Relaxed crystal structures

SnO (Cmce), relaxed in vdW-DF3-opt2:
{"group": "Cmce", "cell": {"a": 4.587, "b": 5.158, "c": 12.149}, "sites": [["Sn", "8f", 0, 0.1859, 0.1143], ["O", "8f", 0, 0.2239, 0.9376]]}

ZrPdSn (F-43m), relaxed in vdW-DF3-opt2:
{"group": "F-43m", "cell": {"a": 6.343}, "sites": [["Zr", "4a", 0, 0, 0], ["Pd", "4c", 0.25, 0.25, 0.25], ["Sn", "4b", 0.5, 0.5, 0.5]]}

In2SnTe (I-42d), relaxed in vdW-DF3-opt2:
{"group": "I-42d", "cell": {"a": 6.627, "c": 13.427}, "sites": [["In", "8d", 0.2306, 0.25, 0.125], ["Sn", "4a", 0, 0, 0], ["Te", "4b", 0, 0, 0.5]]}

MgSnAs2 (I-42d), relaxed in vdW-DF3-opt2:
{"group": "I-42d", "cell": {"a": 6.107, "c": 11.99}, "sites": [["Mg", "4a", 0, 0, 0], ["Sn", "4b", 0, 0, 0.5], ["As", "8d", 0.2477, 0.25, 0.125]]}

Sr2Sc2Sn2O (I4/mmm), relaxed in vdW-DF3-opt2:
{"group": "I4/mmm", "cell": {"a": 4.523, "c": 16.884}, "sites": [["Sr", "4e", 0, 0, 0.1682], ["Sc", "4c", 0, 0.5, 0], ["Sn", "4e", 0, 0, 0.3783], ["O", "2a", 0, 0, 0]]}

Sn2Te3 (Pnma), relaxed in vdW-DF3-opt2:
{"group": "Pnma", "cell": {"a": 8.592, "b": 4.39, "c": 17.125}, "sites": [["Sn", "4c", 0.1439, 0.25, 0.0871], ["Sn", "4c", 0.4357, 0.75, 0.2223], ["Te", "4c", 0.9112, 0.75, 0.0949], ["Te", "4c", 0.404, 0.75, 1.0408], ["Te", "4c", 0.1733, 0.25, 0.2688]]}

Sn2Te3 (Pnma), relaxed in r2SCAN+rVV10:
{"group": "Pnma", "cell": {"a": 9.919, "b": 4.288, "c": 15.437}, "sites": [["Sn", "4c", 0.1632, 0.25, 0.0508], ["Sn", "4c", 0.4844, 0.75, 0.1575], ["Te", "4c", 0.9821, 0.75, 0.1161], ["Te", "4c", 0.3447, 0.75, 0.9837], ["Te", "4c", 0.2965, 0.25, 0.2177]]}
